Relaxed structures from a DFT study of these cases:
- tetrakis(ethylmethylamido)hafnium adsorbed on a full inhibitor layer of butanal (bound by butanal → C4H7O* + ½ H2; 4.0 per nm²) on bare W(110)
- the reaction Hf(NEtMe)4 → C12H31HfN4* + H* (by C-H scission; Hf(NEtMe)4 = tetrakis(ethylmethylamido)hafnium) at a full inhibitor layer of butanal (bound by butanal → C4H7O* + ½ H2; 4.0 per nm²) on bare W(110)
- the reaction [C4H7O]* + Hf(NEtMe)4 → NEtMe* + [C4H7O]Hf(NEtMe)3* (Hf(NEtMe)4 = tetrakis(ethylmethylamido)hafnium) at a full inhibitor layer of butanal (bound by butanal → C4H7O* + ½ H2; 4.0 per nm²) on bare W(110)
- the reaction Hf(NEtMe)4 → Hf(NEtMe)3* + NEtMe* (Hf(NEtMe)4 = tetrakis(ethylmethylamido)hafnium) at a full inhibitor layer of butanal (bound by butanal → C4H7O* + ½ H2; 4.0 per nm²) on bare W(110)
- tetrakis(ethylmethylamido)hafnium adsorbed on a full inhibitor layer of butanal (bound by butanal → C4H7O* + ½ H2; 4.0 per nm²), less one molecule per cell, on bare W(110)
- the reaction Hf(NEtMe)4 → C12H31HfN4* + H* (by C-H scission; Hf(NEtMe)4 = tetrakis(ethylmethylamido)hafnium) at a full inhibitor layer of butanal (bound by butanal → C4H7O* + ½ H2; 4.0 per nm²), less one molecule per cell, on bare W(110)
- the reaction [C4H7O]* + Hf(NEtMe)4 → NEtMe* + [C4H7O]Hf(NEtMe)3* (Hf(NEtMe)4 = tetrakis(ethylmethylamido)hafnium) at a full inhibitor layer of butanal (bound by butanal → C4H7O* + ½ H2; 4.0 per nm²), less one molecule per cell, on bare W(110)
- the reaction Hf(NEtMe)4 → Hf(NEtMe)3* + NEtMe* (Hf(NEtMe)4 = tetrakis(ethylmethylamido)hafnium) at a full inhibitor layer of butanal (bound by butanal → C4H7O* + ½ H2; 4.0 per nm²), less one molecule per cell, on bare W(110)

They can include metastable forms and reference structures, such as a clean host or a free molecule. Learned potentials proposed many of the starting structures, and made any amorphous part.

A slab (C36H74HfN4O6W84), relaxed in r2SCAN+rVV10 with the first 42 atoms held:
205
Lattice="12.9382 0 0 -5.9863 11.47 0 0 0 32.5" pbc="T T F"
W 3.862 0.273 6
W 11.586 0.819 6
W 6.373 1.365 6
W 1.159 1.912 6
W 8.883 2.458 6
W 3.669 3.004 6
W -1.545 3.55 6
W 6.179 4.096 6
W 0.965 4.643 6
W 8.69 5.189 6
W 3.476 5.735 6
W -1.738 6.281 6
W 5.986 6.827 6
W 0.772 7.374 6
W 8.497 7.92 6
W 3.283 8.466 6
W -1.931 9.012 6
W 5.793 9.558 6
W 0.579 10.104 6
W -4.635 10.651 6
W 3.09 11.197 6
W 0 0 8.235
W 7.724 0.546 8.235
W 2.51 1.092 8.235
W 10.235 1.639 8.235
W 5.021 2.185 8.235
W -0.193 2.731 8.235
W 7.531 3.277 8.235
W 2.317 3.823 8.235
W 10.042 4.37 8.235
W 4.828 4.916 8.235
W -0.386 5.462 8.235
W 7.338 6.008 8.235
W 2.124 6.554 8.235
W -3.09 7.101 8.235
W 4.635 7.647 8.235
W -0.579 8.193 8.235
W 7.145 8.739 8.235
W 1.931 9.285 8.235
W -3.283 9.832 8.235
W 4.441 10.378 8.235
W -0.772 10.924 8.235
W 6.372 1.358 10.41
W 8.688 5.181 10.41
W 0.771 7.381 10.45
W -1.931 9.004 10.408
W 3.863 0.265 10.488
W 11.584 0.826 10.47
W 1.167 1.897 10.486
W 8.875 2.465 10.476
W 3.655 3 10.51
W -1.548 3.557 10.45
W 6.18 4.087 10.49
W 0.963 4.649 10.468
W 3.484 5.721 10.487
W -1.747 6.289 10.473
W 5.972 6.824 10.509
W 8.497 7.909 10.487
W 3.28 8.472 10.469
W 5.802 9.545 10.487
W 0.572 10.112 10.473
W -4.649 10.648 10.508
W 3.087 11.205 10.452
W 10.238 1.63 12.561
W 4.997 2.152 12.641
W 7.535 3.26 12.567
W 2.274 3.821 12.648
W -0.386 5.46 12.551
W 7.31 5.975 12.64
W -3.088 7.081 12.564
W 4.588 7.646 12.647
W 1.929 9.282 12.556
W -3.302 9.798 12.632
W -0.767 10.908 12.564
W 6.911 11.467 12.649
W 7.7 0.537 12.766
W 2.497 1.065 12.836
W -0.201 2.767 12.751
W 10.016 4.363 12.767
W 4.812 4.892 12.835
W 2.113 6.591 12.757
W -0.607 8.187 12.765
W 7.133 8.714 12.829
W 4.428 10.417 12.754
O 1.175 0.406 14.387
O 3.487 4.242 14.385
C -1.165 4.254 14.439
C 1.136 8.078 14.443
O 5.804 8.074 14.378
C 9.471 0.408 14.466
C 4.019 1.863 14.64
C 4.443 3.264 14.629
C 6.318 5.701 14.636
C 6.757 7.095 14.626
C -4.256 9.499 14.632
C -3.847 10.904 14.625
O 8.109 0.553 14.695
H 10.008 1.385 14.668
O 10.415 4.404 14.696
H -0.623 5.229 14.651
O -0.223 8.229 14.697
H 1.679 9.05 14.659
H 7.587 9.493 14.845
H 2.922 1.871 14.851
C -0.431 3.075 14.932
H 5.223 5.716 14.854
C 1.859 6.894 14.942
C 4.201 10.697 14.966
H -1.138 2.344 15.33
H 7.08 3.785 15.293
H 1.14 6.174 15.34
H -3.481 7.588 15.334
H -1.185 11.424 15.339
H 5.127 3.554 15.42
H 7.443 7.381 15.418
H 3.49 9.969 15.362
H -3.16 11.197 15.411
H 1.397 4.046 15.535
H 11.965 0.259 15.616
C 4.8 1.012 15.641
H 5.853 1.31 15.598
C 7.101 4.836 15.618
H 8.158 5.119 15.567
H 3.692 7.848 15.567
C -3.465 8.649 15.628
H -2.412 8.938 15.567
H 6.041 9.989 15.751
C 0.687 3.314 15.93
C 5.39 10.852 15.901
C 2.96 7.135 15.959
H 1.244 2.38 16.053
H 3.499 6.195 16.113
H 8.622 2.821 16.31
H 10.189 2.135 16.71
H 3.218 0.884 17.141
C 4.274 1.161 17.069
C 9.369 2.75 17.109
H 5.544 4.695 17.142
C 6.603 4.954 17.057
C -3.962 8.81 17.066
H 8.43 0.41 17.249
H -0.392 4.717 17.192
H 7.932 8.501 17.172
H 1.887 8.591 17.168
H 9.78 3.747 17.278
C 0.167 3.781 17.288
C 2.409 7.637 17.294
H 4.359 2.198 17.406
H 6.713 5.979 17.425
H -3.901 9.855 17.379
C 5.049 10.904 17.392
H 7.018 1.379 17.576
H 10.513 0.346 17.681
H -0.51 3.046 17.732
H 7.164 4.292 17.721
H 1.693 6.925 17.714
H 4.416 10.057 17.674
H 4.836 0.536 17.767
H -3.361 8.216 17.757
C 7.966 1.033 18.025
H 0.988 3.952 17.99
H 3.207 7.788 18.025
H 5.965 10.845 17.987
N 8.807 2.183 18.32
H -2.344 5.974 18.38
H 8.94 5.64 18.909
H 1.013 10.826 18.979
C 7.678 0.17 19.242
H 6.149 2.668 19.266
C -2.966 5.75 19.262
H 2.615 11.203 19.63
H -0.518 5.103 19.691
H 5.402 4.16 19.842
N 10.416 4.544 19.931
H -2.949 6.639 19.911
H 11.319 1.345 19.979
H 7.211 0.737 20.054
Hf 9.072 3.028 20.162
C 5.97 3.271 20.158
C -1.167 4.644 20.452
H -0.778 3.634 20.618
H 5.316 2.693 20.83
N 7.215 3.636 20.805
H 4.854 11.36 20.856
C 11.031 0.97 20.97
N 9.86 1.675 21.458
H 11.907 1.089 21.621
H -1.438 6.448 21.646
H 6.368 5.345 21.689
C -1.053 5.432 21.755
C 6.957 4.456 21.973
H 8.832 5.54 22.02
H -0.009 5.505 22.07
H 9.103 0.037 22.528
H -1.616 4.938 22.548
C 9.304 1.113 22.672
H 6.326 3.897 22.686
C 8.229 4.904 22.67
H 8.332 1.585 22.854
H 8.843 4.046 22.965
H 7.998 5.466 23.576
H 11.148 0.79 23.784
C 10.187 1.292 23.904
H 10.382 2.352 24.084
H 9.704 0.874 24.789

A slab (C36H74HfN4O6W84), relaxed in r2SCAN+rVV10 with the first 42 atoms held:
205
Lattice="12.9382 0 0 -5.9863 11.47 0 0 0 32.5" pbc="T T F"
W 3.862 0.273 6
W 11.586 0.819 6
W 6.373 1.365 6
W 1.159 1.912 6
W 8.883 2.458 6
W 3.669 3.004 6
W -1.545 3.55 6
W 6.179 4.096 6
W 0.965 4.643 6
W 8.69 5.189 6
W 3.476 5.735 6
W -1.738 6.281 6
W 5.986 6.827 6
W 0.772 7.374 6
W 8.497 7.92 6
W 3.283 8.466 6
W -1.931 9.012 6
W 5.793 9.558 6
W 0.579 10.104 6
W -4.635 10.651 6
W 3.09 11.197 6
W 0 0 8.235
W 7.724 0.546 8.235
W 2.51 1.092 8.235
W 10.235 1.639 8.235
W 5.021 2.185 8.235
W -0.193 2.731 8.235
W 7.531 3.277 8.235
W 2.317 3.823 8.235
W 10.042 4.37 8.235
W 4.828 4.916 8.235
W -0.386 5.462 8.235
W 7.338 6.008 8.235
W 2.124 6.554 8.235
W -3.09 7.101 8.235
W 4.635 7.647 8.235
W -0.579 8.193 8.235
W 7.145 8.739 8.235
W 1.931 9.285 8.235
W -3.283 9.832 8.235
W 4.441 10.378 8.235
W -0.772 10.924 8.235
W 6.372 1.357 10.41
W 8.689 5.18 10.409
W -1.931 9.003 10.408
W 3.863 0.263 10.488
W 11.584 0.826 10.47
W 1.167 1.898 10.487
W 8.875 2.465 10.475
W 3.654 3.001 10.51
W -1.547 3.557 10.451
W 6.18 4.085 10.488
W 0.963 4.649 10.47
W 3.484 5.721 10.487
W -1.746 6.288 10.473
W 5.971 6.824 10.508
W 0.77 7.381 10.45
W 8.497 7.909 10.487
W 3.28 8.472 10.469
W 5.801 9.545 10.487
W 0.571 10.112 10.474
W -4.65 10.648 10.508
W 3.087 11.205 10.451
W 10.235 1.632 12.558
W 4.999 2.151 12.637
W 7.535 3.258 12.568
W -0.387 5.458 12.556
W 7.316 5.974 12.631
W -3.085 7.082 12.565
W 4.59 7.645 12.65
W 1.932 9.282 12.557
W -3.304 9.797 12.631
W -0.767 10.907 12.567
W 6.908 11.466 12.649
W 2.273 3.821 12.651
W 7.699 0.538 12.77
W 2.494 1.07 12.831
W -0.203 2.767 12.758
W 10.015 4.362 12.766
W 4.813 4.893 12.831
W 2.113 6.59 12.755
W -0.605 8.186 12.766
W 7.131 8.715 12.828
W 4.427 10.414 12.753
O 1.182 0.408 14.383
O 3.497 4.243 14.385
C -1.178 4.253 14.446
C 1.147 8.076 14.446
O 5.814 8.063 14.381
C 9.46 0.424 14.459
C 4.016 1.864 14.631
C 4.45 3.261 14.627
C 6.35 5.686 14.63
C 6.773 7.087 14.621
C -4.264 9.5 14.637
C -3.846 10.902 14.623
O 8.098 0.563 14.703
H 9.995 1.402 14.67
O 10.4 4.402 14.699
H -0.637 5.228 14.66
O -0.213 8.226 14.698
H 1.69 9.051 14.659
H 2.917 1.885 14.836
C -0.451 3.072 14.945
H 5.259 5.688 14.864
C 1.872 6.894 14.943
H 7.584 9.497 14.864
C 4.204 10.714 14.95
H -1.166 2.35 15.348
H 7.157 3.777 15.313
H 1.159 6.172 15.349
H -3.466 7.587 15.311
H -1.202 11.418 15.333
H 5.141 3.547 15.415
H 7.464 7.377 15.406
H 3.505 9.992 15.379
H -3.153 11.194 15.403
H 12.031 0.233 15.462
H 8.209 5.141 15.546
H 3.714 7.85 15.535
H -2.402 8.942 15.538
C 4.773 1.005 15.642
H 5.826 1.304 15.628
H 1.371 4.049 15.561
C 7.159 4.838 15.611
C -3.453 8.647 15.614
C 2.994 7.131 15.937
H 5.96 10.019 15.935
C 5.379 10.945 15.882
C 0.659 3.315 15.951
H 1.219 2.382 16.08
H 3.54 6.19 16.072
C 4.199 1.152 17.05
C 6.664 4.988 17.046
H 3.134 0.902 17.075
C -3.921 8.789 17.061
H 5.643 4.611 17.161
H -0.431 4.719 17.204
H 7.977 8.472 17.186
H 1.959 8.576 17.193
H 1.347 11.204 17.179
H 10.358 0.799 17.281
H 8.337 1.979 17.268
C 0.122 3.78 17.304
H 6.658 6.039 17.349
C 2.477 7.617 17.29
C 4.966 11.352 17.294
H 4.297 2.182 17.404
H -3.859 9.832 17.385
H 6.612 2.091 17.572
H -0.562 3.039 17.727
H 7.305 4.442 17.741
H 1.766 6.901 17.713
H -3.302 8.191 17.732
H 4.713 0.506 17.764
H 4.363 10.57 17.762
H 11.829 0.058 17.924
C 7.55 1.725 17.998
H 0.931 3.942 18.022
H 3.294 7.748 18.006
C 7.47 0.21 18.154
H 3.321 4.292 18.492
H 2.395 11.277 18.596
H 0.65 11.409 18.805
H 9.847 2.834 18.971
H 4.584 5.381 19.055
N 7.782 2.432 19.243
H 8.201 6.812 19.286
C 3.877 4.617 19.392
H 8.948 5.222 19.363
H 3.133 2.08 19.474
C 9.16 2.379 19.7
H 9.51 1.356 19.895
N 4.636 3.5 19.931
H 2.415 6.123 19.929
C 8.439 5.98 19.961
H 5.259 7.273 20.115
C 3.792 2.375 20.304
C 2.894 5.249 20.375
H 6.753 8.186 20.358
Hf 6.601 3.489 20.502
H 4.406 1.506 20.559
H 9.276 2.934 20.643
N 7.264 5.422 20.597
H 2.106 4.553 20.666
H 9.158 6.359 20.705
C 6.001 7.574 20.858
H 3.153 2.584 21.172
H 3.415 5.57 21.281
C 6.629 6.349 21.521
H 5.506 8.201 21.603
H 7.901 0.967 21.864
H 5.844 5.812 22.071
N 6.631 2.567 22.324
H 7.355 6.686 22.28
C 7.391 1.402 22.726
H 5.087 3.817 22.95
H 6.733 0.625 23.147
C 5.805 3.11 23.39
H 8.156 1.623 23.484
H 5.195 2.304 23.83
H 7.168 4.641 24.082
C 6.581 3.819 24.497
H 7.266 3.136 25.001
H 5.902 4.223 25.251

A slab (C24H42O6W84), relaxed in r2SCAN+rVV10 with the first 42 atoms held:
156
Lattice="12.9382 0 0 -5.9863 11.47 0 0 0 25" pbc="T T F"
W 3.862 0.273 6
W 11.586 0.819 6
W 6.373 1.365 6
W 1.159 1.912 6
W 8.883 2.458 6
W 3.669 3.004 6
W -1.545 3.55 6
W 6.179 4.096 6
W 0.965 4.643 6
W 8.69 5.189 6
W 3.476 5.735 6
W -1.738 6.281 6
W 5.986 6.827 6
W 0.772 7.374 6
W 8.497 7.92 6
W 3.283 8.466 6
W -1.931 9.012 6
W 5.793 9.558 6
W 0.579 10.104 6
W -4.635 10.651 6
W 3.09 11.197 6
W 0 0 8.235
W 7.724 0.546 8.235
W 2.51 1.092 8.235
W 10.235 1.639 8.235
W 5.021 2.185 8.235
W -0.193 2.731 8.235
W 7.531 3.277 8.235
W 2.317 3.823 8.235
W 10.042 4.37 8.235
W 4.828 4.916 8.235
W -0.386 5.462 8.235
W 7.338 6.008 8.235
W 2.124 6.554 8.235
W -3.09 7.101 8.235
W 4.635 7.647 8.235
W -0.579 8.193 8.235
W 7.145 8.739 8.235
W 1.931 9.285 8.235
W -3.283 9.832 8.235
W 4.441 10.378 8.235
W -0.772 10.924 8.235
W 6.366 1.373 10.394
W 8.689 5.181 10.41
W -1.928 9.001 10.404
W 3.861 0.264 10.483
W 11.573 0.835 10.483
W 1.166 1.897 10.483
W 8.89 2.477 10.476
W 3.653 3.005 10.509
W -1.548 3.554 10.458
W 6.18 4.089 10.484
W 0.966 4.653 10.476
W 3.485 5.727 10.489
W -1.738 6.286 10.476
W 5.974 6.827 10.503
W 0.778 7.389 10.462
W 8.501 7.908 10.482
W 3.275 8.481 10.5
W 5.816 9.539 10.473
W 0.573 10.09 10.484
W -4.647 10.646 10.499
W 3.076 11.209 10.455
W -0.807 10.891 12.549
W 7.651 0.589 12.61
W 10.188 1.586 12.623
W 5.008 2.149 12.639
W 7.53 3.251 12.576
W 2.262 3.806 12.646
W -0.389 5.449 12.562
W 7.312 5.968 12.633
W -3.082 7.077 12.555
W -3.304 9.789 12.63
W 6.931 11.459 12.646
W -0.215 2.758 12.75
W 4.609 7.625 12.652
W 1.922 9.31 12.652
W 4.525 10.413 12.721
W 2.494 1.074 12.821
W 10.01 4.362 12.767
W 4.809 4.897 12.825
W 2.122 6.633 12.773
W -0.595 8.188 12.786
W 7.147 8.691 12.833
O 2.105 10.998 14.294
C 9.439 0.008 14.423
O 1.194 0.397 14.383
C -1.203 4.219 14.449
O 3.49 4.223 14.371
O 5.832 8.046 14.398
C 1.106 7.966 14.544
C 4.042 1.852 14.641
C 4.458 3.256 14.618
C 6.367 5.669 14.644
C 6.789 7.07 14.63
C -4.247 9.489 14.641
C -3.832 10.892 14.624
O 10.371 4.376 14.696
H -0.658 5.172 14.703
O -0.279 8.082 14.719
H 9.486 0.99 14.934
H 2.954 1.843 14.88
C -0.524 2.999 14.929
H 5.272 5.674 14.864
H 1.609 8.885 14.898
H 7.599 9.482 14.862
C 4.376 10.452 14.923
C 1.802 6.732 14.959
H 11.656 2.309 15.315
H 7.153 3.757 15.325
H 1.079 5.994 15.309
H -3.45 7.578 15.313
H 3.837 9.571 15.271
H -1.129 11.409 15.294
H 5.145 3.56 15.401
H 7.488 7.357 15.409
H -3.134 11.189 15.4
H 5.913 1.3 15.522
H 11.968 0.272 15.565
C 4.865 0.995 15.607
H 1.338 3.876 15.565
C 7.163 4.816 15.631
H 8.215 5.109 15.568
H 3.647 7.622 15.637
C -3.441 8.636 15.621
H -2.391 8.932 15.552
C 0.587 3.178 15.948
C 5.419 10.88 15.93
C 2.909 6.894 15.987
H 6.143 10.066 16.039
H 1.098 2.218 16.074
H 3.439 5.94 16.074
C 4.406 1.121 17.059
C 6.672 4.961 17.071
C -3.922 8.771 17.065
H 10.08 0.538 17.24
H 3.364 0.811 17.181
H -0.436 4.631 17.202
H 5.627 4.655 17.176
H 7.974 8.459 17.178
C 0.066 3.664 17.3
H 1.847 8.264 17.301
C 4.812 11.186 17.299
H 4.475 2.158 17.396
H 6.737 6.002 17.395
C 2.375 7.308 17.357
H -3.86 9.811 17.395
H 5.022 0.508 17.719
H -0.66 2.959 17.713
H 1.668 6.565 17.737
H -3.313 8.166 17.739
H 4.283 10.315 17.694
H 7.27 4.359 17.755
H 11.571 -0.001 18.018
H 0.877 3.778 18.023
H 3.182 7.409 18.086

A slab (C36H74HfN4O6W84), relaxed in r2SCAN+rVV10 with the first 42 atoms held:
205
Lattice="12.9382 0 0 -5.9863 11.47 0 0 0 32.5" pbc="T T F"
W 3.862 0.273 6
W 11.586 0.819 6
W 6.373 1.365 6
W 1.159 1.912 6
W 8.883 2.458 6
W 3.669 3.004 6
W -1.545 3.55 6
W 6.179 4.096 6
W 0.965 4.643 6
W 8.69 5.189 6
W 3.476 5.735 6
W -1.738 6.281 6
W 5.986 6.827 6
W 0.772 7.374 6
W 8.497 7.92 6
W 3.283 8.466 6
W -1.931 9.012 6
W 5.793 9.558 6
W 0.579 10.104 6
W -4.635 10.651 6
W 3.09 11.197 6
W 0 0 8.235
W 7.724 0.546 8.235
W 2.51 1.092 8.235
W 10.235 1.639 8.235
W 5.021 2.185 8.235
W -0.193 2.731 8.235
W 7.531 3.277 8.235
W 2.317 3.823 8.235
W 10.042 4.37 8.235
W 4.828 4.916 8.235
W -0.386 5.462 8.235
W 7.338 6.008 8.235
W 2.124 6.554 8.235
W -3.09 7.101 8.235
W 4.635 7.647 8.235
W -0.579 8.193 8.235
W 7.145 8.739 8.235
W 1.931 9.285 8.235
W -3.283 9.832 8.235
W 4.441 10.378 8.235
W -0.772 10.924 8.235
W 6.39 1.382 10.436
W 0.766 7.38 10.44
W -1.935 9.004 10.401
W 3.088 11.206 10.437
W 3.87 0.268 10.486
W 11.589 0.832 10.463
W 1.169 1.897 10.482
W 8.876 2.468 10.49
W 3.656 3.005 10.498
W -1.555 3.556 10.456
W 6.169 4.094 10.505
W 0.965 4.645 10.46
W 8.664 5.156 10.456
W 3.48 5.721 10.475
W -1.755 6.286 10.467
W 5.977 6.816 10.518
W 8.496 7.898 10.48
W 3.279 8.464 10.459
W 5.81 9.548 10.471
W 0.569 10.103 10.465
W -4.642 10.651 10.501
W -0.372 5.458 12.531
W -0.781 10.864 12.546
W 10.248 1.631 12.573
W 4.991 2.171 12.647
W 2.29 3.816 12.635
W -3.104 7.08 12.551
W 4.571 7.665 12.617
W 1.917 9.249 12.556
W -3.306 9.798 12.624
W 12.92 0.021 12.651
W 7.73 0.474 12.712
W 7.272 5.973 12.72
W 2.106 6.582 12.744
W 4.437 10.413 12.678
W 2.504 1.062 12.823
W -0.198 2.771 12.752
W 7.636 3.25 12.804
W 10.039 4.366 12.793
W 4.777 4.941 12.845
W -0.613 8.186 12.758
W 7.151 8.736 12.787
H 6.588 1.831 13.607
O 5.774 8.316 14.3
C 9.475 0.261 14.418
O 1.209 0.397 14.387
O 3.479 4.226 14.394
C -1.065 4.288 14.44
C 1.095 8.058 14.449
C 6.666 7.26 14.539
H 9.923 1.283 14.633
C 4.016 1.844 14.632
C 4.43 3.243 14.614
H -0.496 5.247 14.629
H 4.916 6.164 14.615
C -4.255 9.49 14.632
C -3.817 10.886 14.618
O 8.121 0.237 14.654
O 10.529 4.488 14.69
C 6.021 5.955 14.742
O -0.267 8.228 14.691
H 1.659 8.995 14.721
H 2.917 1.846 14.828
C -0.381 3.092 14.949
C 1.758 6.822 14.912
H 7.604 9.504 14.873
C 4.337 10.647 14.895
C 7.968 3.441 15.05
H 8.276 4.475 15.166
H 6.905 3.407 15.295
H 0.994 6.126 15.26
H -3.521 7.546 15.274
H 7.359 7.513 15.335
H 3.738 9.827 15.297
H -1.161 11.412 15.339
H 12.017 0.39 15.413
H -1.12 2.399 15.36
H 5.15 3.532 15.369
H -3.121 11.171 15.397
H 1.475 4.015 15.538
H -2.389 8.854 15.478
C 4.786 0.999 15.647
H 5.83 1.329 15.643
C -3.448 8.603 15.581
H 3.513 7.751 15.74
C 5.479 11.01 15.819
C 0.765 3.28 15.924
H 6.184 10.176 15.86
H 1.31 2.334 16.004
H 9.756 2.625 15.964
C 2.796 6.965 16
H 3.361 6.032 16.059
H 8.305 1.635 16.19
C 8.677 2.658 16.171
C 6.244 5.586 16.224
H 7.312 5.455 16.372
H 5.806 4.633 16.508
H 5.669 7.654 16.757
H 9.027 5.251 17.047
C -3.867 8.751 17.044
H 3.154 0.846 17.086
C 4.208 1.139 17.052
H 7.122 0.239 17.248
C 5.756 6.666 17.214
H 8.02 8.491 17.193
C 5.02 11.322 17.24
H 10.287 0.675 17.262
C 0.288 3.698 17.313
H -0.251 4.649 17.274
H 1.55 8.171 17.31
H 4.269 2.179 17.382
C 2.146 7.256 17.351
H -3.732 9.782 17.383
N 8.498 3.225 17.513
H 2.263 10.401 17.526
H 10.363 4.236 17.551
H 1.476 6.441 17.635
H 4.784 6.42 17.635
H -0.391 2.951 17.73
C 9.293 4.425 17.722
H -3.265 8.106 17.687
H 4.536 10.454 17.69
H 4.753 0.532 17.775
H 11.854 0.129 17.874
H 1.128 3.815 18.004
H 6.456 6.754 18.047
C 1.475 10.996 18.009
H 2.887 7.371 18.145
H 0.629 10.32 18.221
H 4.648 4.21 18.594
H 9.174 4.792 18.748
H 6.352 4.631 18.795
H 10.64 2.497 19.019
N 7.906 0.217 19.202
Hf 7.772 2.245 19.195
C 5.508 4.135 19.281
H 3.215 9.204 19.292
N 5.836 2.763 19.604
H 3.838 2.119 19.657
H 5.271 0.062 19.958
C 10.848 2.144 20.035
H 4.292 10.39 20.033
H 10.55 1.095 20.092
H -1.011 2.2 20.182
H 5.25 4.717 20.18
C 3.352 9.85 20.16
C 4.734 2.135 20.302
C 2.177 10.809 20.33
H 1.272 10.214 20.542
C 5.035 0.731 20.788
N 8.676 2.966 20.881
H 3.443 9.21 21.04
C 10.115 2.976 21.072
H 10.496 4.012 21.05
H 4.458 2.761 21.167
H 2.35 11.433 21.213
H 4.174 0.325 21.322
H 5.889 0.73 21.469
H 6.931 3.649 21.826
C 8.011 3.657 21.969
H 8.339 4.705 22.047
H 10.355 2.59 22.077
H 8.231 3.182 22.937
